Relaxed structures from a DFT study of the etch step (*O)4Si + HF(g) + NH3(g) → (*O)3SiF + *OH + NH3(g) (HF breaking the Si-O back bond, with NH3 as the proton's relay) on bare α-quartz SiO2(0001), closed by siloxane bridges

They can include metastable forms, forms that only their symmetry keeps from distorting, and reference structures, such as a clean host or a free molecule. Many lattices were held, and may come from another functional. Learned potentials proposed many of the starting structures, and made any amorphous part.

A slab (1 F, 18 H, 1 N, 77 O and 35 Si atoms), relaxed in r2SCAN+rVV10 with the first 56 atoms held:
132
Lattice="12.8783 0 0 -6.4392 11.153 0 0 0 25" pbc="T T F"
O 4.898 0.035 6
H 0.004 0.703 6.009
O 0.299 1.628 6
H 8.283 2.296 6.009
O 8.578 3.221 6
H 3.683 3.89 6.009
O 3.978 4.815 6
H -0.916 5.483 6.009
O -0.621 6.408 6
H 7.363 7.076 6.009
O 7.658 8.001 6
H 2.764 8.669 6.009
O 3.058 9.595 6
H -1.836 10.263 6.009
H 6.634 0.006 6.192
H 2.035 1.599 6.192
H 10.314 3.192 6.192
H 5.714 4.786 6.192
H 1.115 6.379 6.192
H -3.484 7.972 6.192
H 4.794 9.565 6.192
O 7.541 0.274 6.441
O 2.942 1.867 6.441
O -1.658 3.46 6.441
O 6.621 5.053 6.441
O 2.022 6.647 6.441
O -2.578 8.24 6.441
O 5.701 9.833 6.441
Si 4.106 0.968 7.098
Si -0.493 2.562 7.098
Si 7.786 4.155 7.098
Si 3.187 5.748 7.098
Si -1.413 7.341 7.098
Si 6.866 8.935 7.098
Si 2.267 10.528 7.098
O 9.677 0.513 7.697
O 5.077 2.107 7.697
O 0.478 3.7 7.697
O 8.757 5.293 7.697
O 4.157 6.887 7.697
O -0.442 8.48 7.697
O -5.042 10.073 7.697
O -0.869 1.538 8.291
O 7.41 3.131 8.291
O 2.81 4.724 8.291
O -1.789 6.317 8.291
O 6.49 7.911 8.291
O 1.891 9.504 8.291
O -2.709 11.097 8.291
Si 10.744 0.739 8.89
Si 6.144 2.333 8.89
Si 1.545 3.926 8.89
Si -3.054 5.519 8.89
Si 5.225 7.113 8.89
Si 0.625 8.706 8.89
Si -3.974 10.299 8.89
O 1.036 7.252 9.445
O 6.538 0.876 9.453
O 1.947 2.472 9.453
O 10.229 4.068 9.457
O 5.623 5.657 9.451
O -3.58 8.843 9.453
O 4.705 10.437 9.453
O 10.153 1.573 10.133
O 5.561 3.167 10.139
O 0.952 4.761 10.133
O -3.645 6.352 10.136
O 4.632 7.944 10.135
O 0.031 9.536 10.135
O -4.562 11.132 10.136
Si 1.86 1.482 10.717
Si 10.141 3.075 10.721
Si 5.54 4.67 10.717
Si 0.944 6.265 10.709
Si -3.66 7.853 10.716
Si 4.62 9.447 10.716
Si 0.017 11.038 10.716
O 8.804 3.178 11.642
O -0.375 6.395 11.647
O 7.701 0.242 11.684
O 0.546 1.586 11.66
O 3.105 1.838 11.687
O -1.512 3.424 11.709
O 4.228 4.772 11.668
O 6.781 5.045 11.687
O 2.186 6.616 11.683
O 7.909 7.949 11.674
O -2.419 8.223 11.686
O 3.307 9.556 11.665
O 5.866 9.794 11.686
O -1.295 11.142 11.667
Si 7.83 0.322 13.298
Si 0.494 1.435 13.288
Si 3.219 1.913 13.304
Si 8.774 3.03 13.267
Si -1.375 3.503 13.337
Si 4.176 4.62 13.293
Si 6.898 5.099 13.301
Si -0.41 6.211 13.27
Si 2.306 6.696 13.299
Si 7.863 7.804 13.296
Si -2.286 8.287 13.298
Si 3.266 9.403 13.291
Si 5.991 9.88 13.301
Si -1.337 10.997 13.292
O 8.86 1.483 13.693
O 4.253 3.069 13.711
O -0.318 4.661 13.656
O 7.935 6.251 13.73
O 3.34 7.851 13.705
O -1.262 9.444 13.714
O -5.85 11.032 13.697
O -0.865 2.065 13.838
O 7.426 3.68 13.844
O -1.761 6.863 13.844
O 3.755 0.497 13.854
O 6.375 0.6 13.933
O 1.765 2.194 13.93
O 10.027 3.817 13.905
O 2.832 5.28 13.853
O 5.448 5.378 13.938
O 0.85 6.982 13.921
O -3.738 8.545 13.949
O 6.52 8.463 13.858
O 1.92 10.06 13.853
O 4.538 10.157 13.934
H -3.308 5.754 15.528
F -1.209 3.744 16.186
H -1.887 4.45 16.338
N -2.963 5.569 16.465
H -2.607 6.442 16.837
H 9.124 5.292 17.037

A slab (1 F, 18 H, 1 N, 77 O and 35 Si atoms), relaxed in r2SCAN+rVV10 with the first 56 atoms held:
132
Lattice="12.8783 0 0 -6.4392 11.153 0 0 0 25" pbc="T T F"
O 4.898 0.035 6
H 0.004 0.703 6.009
O 0.299 1.628 6
H 8.283 2.296 6.009
O 8.578 3.221 6
H 3.683 3.89 6.009
O 3.978 4.815 6
H -0.916 5.483 6.009
O -0.621 6.408 6
H 7.363 7.076 6.009
O 7.658 8.001 6
H 2.764 8.669 6.009
O 3.058 9.595 6
H -1.836 10.263 6.009
H 6.634 0.006 6.192
H 2.035 1.599 6.192
H 10.314 3.192 6.192
H 5.714 4.786 6.192
H 1.115 6.379 6.192
H -3.484 7.972 6.192
H 4.794 9.565 6.192
O 7.541 0.274 6.441
O 2.942 1.867 6.441
O -1.658 3.46 6.441
O 6.621 5.053 6.441
O 2.022 6.647 6.441
O -2.578 8.24 6.441
O 5.701 9.833 6.441
Si 4.106 0.968 7.098
Si -0.493 2.562 7.098
Si 7.786 4.155 7.098
Si 3.187 5.748 7.098
Si -1.413 7.341 7.098
Si 6.866 8.935 7.098
Si 2.267 10.528 7.098
O 9.677 0.513 7.697
O 5.077 2.107 7.697
O 0.478 3.7 7.697
O 8.757 5.293 7.697
O 4.157 6.887 7.697
O -0.442 8.48 7.697
O -5.042 10.073 7.697
O -0.869 1.538 8.291
O 7.41 3.131 8.291
O 2.81 4.724 8.291
O -1.789 6.317 8.291
O 6.49 7.911 8.291
O 1.891 9.504 8.291
O -2.709 11.097 8.291
Si 10.744 0.739 8.89
Si 6.144 2.333 8.89
Si 1.545 3.926 8.89
Si -3.054 5.519 8.89
Si 5.225 7.113 8.89
Si 0.625 8.706 8.89
Si -3.974 10.299 8.89
O 1.956 2.474 9.447
O 5.602 5.647 9.437
O 1.072 7.25 9.402
O 4.7 10.43 9.447
O 6.516 0.869 9.456
O 10.268 4.097 9.511
O -3.596 8.845 9.465
O 10.179 1.587 10.133
O 5.569 3.166 10.147
O 0.945 4.76 10.129
O -3.666 6.361 10.125
O 4.62 7.935 10.135
O 0.018 9.52 10.138
O -4.573 11.132 10.13
Si 1.835 1.483 10.708
Si 5.516 4.673 10.709
Si 0.947 6.275 10.668
Si -3.678 7.85 10.719
Si 4.608 9.44 10.706
Si -0.007 11.026 10.713
Si 10.157 3.08 10.776
O 8.706 3.159 11.548
O 0.504 1.599 11.622
O -0.391 6.476 11.561
O 7.675 0.218 11.684
O 3.075 1.826 11.692
O 4.199 4.743 11.662
O 6.735 5.122 11.681
O 2.186 6.618 11.653
O 7.904 7.915 11.706
O -2.446 8.249 11.692
O 3.298 9.564 11.66
O 5.861 9.754 11.677
O -1.319 11.123 11.67
O -1.631 3.373 11.899
Si 0.425 1.443 13.246
Si 8.683 3.039 13.164
Si -0.412 6.206 13.166
Si 7.812 0.323 13.292
Si 3.163 1.906 13.307
Si 4.118 4.611 13.286
Si 6.824 5.092 13.292
Si 2.282 6.711 13.267
Si 7.845 7.775 13.321
Si -2.297 8.275 13.296
Si 3.262 9.412 13.284
Si 5.992 9.874 13.286
Si -1.365 10.996 13.295
O -0.273 4.665 13.49
Si -1.445 3.528 13.637
O -5.846 11.032 13.642
O 8.823 1.508 13.657
O 4.184 3.07 13.734
O 3.32 7.856 13.694
O -1.3 9.443 13.741
O -0.936 1.988 13.848
O 7.303 3.634 13.759
O 2.782 5.292 13.839
O 7.875 6.219 13.792
O -1.76 6.836 13.805
O 3.728 0.499 13.862
O 6.355 0.585 13.937
O 1.702 2.19 13.911
O 9.839 3.911 13.851
O 5.383 5.381 13.941
O 0.815 7.014 13.854
O 6.52 8.466 13.882
O 1.928 10.078 13.867
O 4.542 10.149 13.93
O -3.74 8.469 13.998
H 9.306 5.665 15.2
F -1.328 3.779 15.417
H -2.271 4.796 15.85
N -3.008 5.572 16.053
H -2.549 6.46 16.234
H 9.275 5.316 16.834

A slab (1 F, 18 H, 1 N, 77 O and 35 Si atoms), relaxed in r2SCAN+rVV10 with the first 56 atoms held:
132
Lattice="12.8783 0 0 -6.4392 11.153 0 0 0 25" pbc="T T F"
O 4.898 0.035 6
H 0.004 0.703 6.009
O 0.299 1.628 6
H 8.283 2.296 6.009
O 8.578 3.221 6
H 3.683 3.89 6.009
O 3.978 4.815 6
H -0.916 5.483 6.009
O -0.621 6.408 6
H 7.363 7.076 6.009
O 7.658 8.001 6
H 2.764 8.669 6.009
O 3.058 9.595 6
H -1.836 10.263 6.009
H 6.634 0.006 6.192
H 2.035 1.599 6.192
H 10.314 3.192 6.192
H 5.714 4.786 6.192
H 1.115 6.379 6.192
H -3.484 7.972 6.192
H 4.794 9.565 6.192
O 7.541 0.274 6.441
O 2.942 1.867 6.441
O -1.658 3.46 6.441
O 6.621 5.053 6.441
O 2.022 6.647 6.441
O -2.578 8.24 6.441
O 5.701 9.833 6.441
Si 4.106 0.968 7.098
Si -0.493 2.562 7.098
Si 7.786 4.155 7.098
Si 3.187 5.748 7.098
Si -1.413 7.341 7.098
Si 6.866 8.935 7.098
Si 2.267 10.528 7.098
O 9.677 0.513 7.697
O 5.077 2.107 7.697
O 0.478 3.7 7.697
O 8.757 5.293 7.697
O 4.157 6.887 7.697
O -0.442 8.48 7.697
O -5.042 10.073 7.697
O -0.869 1.538 8.291
O 7.41 3.131 8.291
O 2.81 4.724 8.291
O -1.789 6.317 8.291
O 6.49 7.911 8.291
O 1.891 9.504 8.291
O -2.709 11.097 8.291
Si 10.744 0.739 8.89
Si 6.144 2.333 8.89
Si 1.545 3.926 8.89
Si -3.054 5.519 8.89
Si 5.225 7.113 8.89
Si 0.625 8.706 8.89
Si -3.974 10.299 8.89
O 10.222 4.063 9.45
O -3.581 8.841 9.445
O 6.547 0.88 9.453
O 1.951 2.472 9.454
O 5.624 5.658 9.455
O 1.023 7.253 9.46
O 4.713 10.439 9.451
O 10.141 1.568 10.131
O 5.556 3.166 10.136
O 0.953 4.76 10.134
O -3.643 6.351 10.136
O 4.638 7.947 10.136
O 0.035 9.542 10.133
O -4.556 11.133 10.14
Si 1.871 1.483 10.716
Si 10.136 3.07 10.711
Si 5.547 4.668 10.718
Si 0.94 6.261 10.725
Si -3.655 7.856 10.713
Si 4.628 9.45 10.715
Si 0.025 11.042 10.717
O 5.152 0.002 11.666
O 7.709 0.246 11.687
O 0.561 1.59 11.669
O 3.112 1.847 11.691
O 8.826 3.184 11.662
O -1.491 3.405 11.675
O 4.234 4.766 11.671
O 6.788 5.029 11.688
O -0.356 6.379 11.688
O 2.204 6.607 11.679
O 7.909 7.958 11.662
O -2.411 8.229 11.673
O 3.316 9.563 11.664
O 5.874 9.808 11.684
Si 7.838 0.323 13.302
Si 0.51 1.43 13.29
Si 3.242 1.909 13.304
Si 8.798 3.033 13.288
Si -1.355 3.505 13.288
Si 4.197 4.624 13.294
Si 6.922 5.103 13.303
Si -0.404 6.211 13.326
Si 2.319 6.701 13.292
Si 7.876 7.81 13.288
Si -2.28 8.28 13.291
Si 3.276 9.406 13.289
Si 6 9.877 13.3
Si -1.323 10.987 13.29
O 8.871 1.48 13.703
O 4.256 3.075 13.728
O -0.289 4.638 13.653
O 7.951 6.259 13.707
O 3.36 7.852 13.694
O -1.244 9.435 13.697
O -5.845 11.033 13.706
O -1.777 6.855 13.824
O 3.768 0.494 13.855
O 6.383 0.598 13.935
O -0.83 2.09 13.858
O 1.785 2.187 13.945
O 7.45 3.686 13.854
O 10.072 3.792 13.92
O 2.853 5.286 13.863
O 5.467 5.376 13.94
O 0.875 6.984 13.932
O 6.526 8.461 13.851
O -3.733 8.576 13.921
O 1.931 10.06 13.854
O 4.548 10.162 13.933
H 1.522 3.745 15.585
F -0.589 5.823 16.182
H 0.188 5.225 16.315
N 1.418 4.282 16.442
H 2.273 4.813 16.565
H 1.348 3.627 17.213

A slab (1 F, 18 H, 1 N, 77 O and 35 Si atoms), relaxed in r2SCAN+rVV10 with the first 56 atoms held:
132
Lattice="12.8783 0 0 -6.4392 11.153 0 0 0 25" pbc="T T F"
O 4.898 0.035 6
H 0.004 0.703 6.009
O 0.299 1.628 6
H 8.283 2.296 6.009
O 8.578 3.221 6
H 3.683 3.89 6.009
O 3.978 4.815 6
H -0.916 5.483 6.009
O -0.621 6.408 6
H 7.363 7.076 6.009
O 7.658 8.001 6
H 2.764 8.669 6.009
O 3.058 9.595 6
H -1.836 10.263 6.009
H 6.634 0.006 6.192
H 2.035 1.599 6.192
H 10.314 3.192 6.192
H 5.714 4.786 6.192
H 1.115 6.379 6.192
H -3.484 7.972 6.192
H 4.794 9.565 6.192
O 7.541 0.274 6.441
O 2.942 1.867 6.441
O -1.658 3.46 6.441
O 6.621 5.053 6.441
O 2.022 6.647 6.441
O -2.578 8.24 6.441
O 5.701 9.833 6.441
Si 4.106 0.968 7.098
Si -0.493 2.562 7.098
Si 7.786 4.155 7.098
Si 3.187 5.748 7.098
Si -1.413 7.341 7.098
Si 6.866 8.935 7.098
Si 2.267 10.528 7.098
O 9.677 0.513 7.697
O 5.077 2.107 7.697
O 0.478 3.7 7.697
O 8.757 5.293 7.697
O 4.157 6.887 7.697
O -0.442 8.48 7.697
O -5.042 10.073 7.697
O -0.869 1.538 8.291
O 7.41 3.131 8.291
O 2.81 4.724 8.291
O -1.789 6.317 8.291
O 6.49 7.911 8.291
O 1.891 9.504 8.291
O -2.709 11.097 8.291
Si 10.744 0.739 8.89
Si 6.144 2.333 8.89
Si 1.545 3.926 8.89
Si -3.054 5.519 8.89
Si 5.225 7.113 8.89
Si 0.625 8.706 8.89
Si -3.974 10.299 8.89
O 1.948 2.47 9.447
O 1.03 7.252 9.449
O 4.703 10.435 9.449
O 6.543 0.878 9.454
O 10.222 4.066 9.46
O 5.621 5.657 9.453
O -3.577 8.845 9.454
O 10.163 1.573 10.139
O 5.555 3.165 10.136
O 0.956 4.759 10.136
O -3.647 6.354 10.134
O 4.632 7.944 10.136
O 0.036 9.538 10.137
O -4.563 11.131 10.135
Si 1.861 1.482 10.711
Si 10.144 3.075 10.727
Si 5.538 4.668 10.717
Si 0.942 6.263 10.714
Si -3.659 7.855 10.718
Si 4.617 9.447 10.712
Si 0.018 11.04 10.716
O 0.541 1.584 11.649
O 7.701 0.247 11.689
O 3.101 1.841 11.684
O 8.809 3.159 11.654
O -1.513 3.441 11.713
O 4.224 4.768 11.666
O 6.78 5.034 11.686
O -0.371 6.385 11.658
O 2.189 6.621 11.682
O 7.905 7.958 11.669
O -2.419 8.218 11.689
O 3.305 9.561 11.665
O 5.861 9.804 11.684
O -1.295 11.147 11.666
Si 7.82 0.323 13.302
Si 0.489 1.438 13.273
Si 3.215 1.915 13.301
Si 8.771 3.033 13.279
Si -1.38 3.516 13.342
Si 4.176 4.62 13.292
Si 6.899 5.099 13.302
Si -0.413 6.212 13.285
Si 2.305 6.695 13.299
Si 7.864 7.802 13.294
Si -2.29 8.28 13.305
Si 3.263 9.401 13.288
Si 5.991 9.878 13.296
Si -1.345 10.993 13.291
O 8.85 1.481 13.725
O 4.248 3.069 13.712
O -0.315 4.66 13.675
O 7.933 6.252 13.713
O 3.34 7.852 13.704
O -1.265 9.443 13.711
O -5.864 11.04 13.705
O -0.875 2.06 13.821
O 7.417 3.674 13.841
O -1.762 6.862 13.847
O 3.747 0.498 13.851
O 6.367 0.597 13.936
O 1.757 2.195 13.921
O 10.026 3.805 13.922
O 2.833 5.28 13.852
O 5.446 5.38 13.935
O 0.853 6.984 13.925
O 6.517 8.464 13.853
O -3.745 8.559 13.938
O 1.925 10.067 13.861
O 4.536 10.16 13.937
H 10.309 0.995 15.631
F -1.18 3.586 16.187
H -1.542 2.68 16.354
N 10.772 1.235 16.503
H 11.515 0.558 16.64
H 10.107 1.113 17.259

A slab (1 F, 18 H, 1 N, 77 O and 35 Si atoms), relaxed in r2SCAN+rVV10 with the first 56 atoms held:
132
Lattice="12.8783 0 0 -6.4392 11.153 0 0 0 25" pbc="T T F"
O 4.898 0.035 6
H 0.004 0.703 6.009
O 0.299 1.628 6
H 8.283 2.296 6.009
O 8.578 3.221 6
H 3.683 3.89 6.009
O 3.978 4.815 6
H -0.916 5.483 6.009
O -0.621 6.408 6
H 7.363 7.076 6.009
O 7.658 8.001 6
H 2.764 8.669 6.009
O 3.058 9.595 6
H -1.836 10.263 6.009
H 6.634 0.006 6.192
H 2.035 1.599 6.192
H 10.314 3.192 6.192
H 5.714 4.786 6.192
H 1.115 6.379 6.192
H -3.484 7.972 6.192
H 4.794 9.565 6.192
O 7.541 0.274 6.441
O 2.942 1.867 6.441
O -1.658 3.46 6.441
O 6.621 5.053 6.441
O 2.022 6.647 6.441
O -2.578 8.24 6.441
O 5.701 9.833 6.441
Si 4.106 0.968 7.098
Si -0.493 2.562 7.098
Si 7.786 4.155 7.098
Si 3.187 5.748 7.098
Si -1.413 7.341 7.098
Si 6.866 8.935 7.098
Si 2.267 10.528 7.098
O 9.677 0.513 7.697
O 5.077 2.107 7.697
O 0.478 3.7 7.697
O 8.757 5.293 7.697
O 4.157 6.887 7.697
O -0.442 8.48 7.697
O -5.042 10.073 7.697
O -0.869 1.538 8.291
O 7.41 3.131 8.291
O 2.81 4.724 8.291
O -1.789 6.317 8.291
O 6.49 7.911 8.291
O 1.891 9.504 8.291
O -2.709 11.097 8.291
Si 10.744 0.739 8.89
Si 6.144 2.333 8.89
Si 1.545 3.926 8.89
Si -3.054 5.519 8.89
Si 5.225 7.113 8.89
Si 0.625 8.706 8.89
Si -3.974 10.299 8.89
O 1.918 2.461 9.441
O 10.261 4.061 9.412
O 1.012 7.24 9.439
O 4.726 10.44 9.437
O 6.583 0.908 9.512
O 5.611 5.661 9.462
O -3.597 8.838 9.459
O 10.145 1.566 10.133
O 5.531 3.176 10.12
O 0.937 4.748 10.133
O -3.655 6.337 10.139
O 4.629 7.945 10.13
O 0.079 9.558 10.145
O -4.564 11.13 10.141
Si 1.833 1.481 10.71
Si 10.142 3.08 10.673
Si 5.521 4.666 10.72
Si 0.923 6.254 10.701
Si -3.685 7.842 10.717
Si 4.606 9.45 10.695
Si 0.047 11.054 10.783
O 8.813 3.26 11.58
O 3.267 9.569 11.6
O -1.374 11.129 11.598
O 0.509 1.553 11.661
O 3.051 1.903 11.683
O -1.489 3.419 11.653
O 4.215 4.747 11.687
O 6.756 5.044 11.694
O -0.387 6.373 11.656
O 2.175 6.586 11.666
O 7.879 7.941 11.669
O -2.443 8.192 11.69
O 5.837 9.799 11.689
O 7.601 0.233 11.883
Si 8.772 3.031 13.191
Si 3.196 9.388 13.216
Si -1.42 11.003 13.217
Si 0.457 1.419 13.282
Si 3.164 1.91 13.298
Si -1.397 3.538 13.26
Si 4.164 4.59 13.309
Si 6.886 5.083 13.307
Si -0.417 6.23 13.281
Si 2.312 6.678 13.276
Si 7.829 7.798 13.295
Si -2.315 8.286 13.301
Si 5.925 9.865 13.304
Si 7.767 0.329 13.592
O 8.923 1.489 13.564
O 3.36 7.834 13.627
O 4.205 3.041 13.749
O -0.35 4.668 13.686
O 7.901 6.248 13.731
O -1.301 9.462 13.686
O -5.95 11.038 13.747
O 3.634 0.451 13.777
O -0.898 2.102 13.847
O 7.428 3.65 13.812
O 1.83 9.938 13.812
O 6.204 0.67 13.926
O 1.708 2.194 13.935
O 10.023 3.819 13.865
O 2.823 5.268 13.86
O -1.757 6.882 13.863
O 0.863 6.971 13.921
O -3.772 8.547 13.939
O 6.481 8.46 13.856
O 4.454 10.157 13.895
O 5.439 5.328 13.966
H 11.153 1.465 15.25
N 7.991 0.482 15.648
H 8.978 0.53 15.91
H 7.542 1.328 15.992
F 10.777 1.229 16.081
H 1.12 10.846 16.12
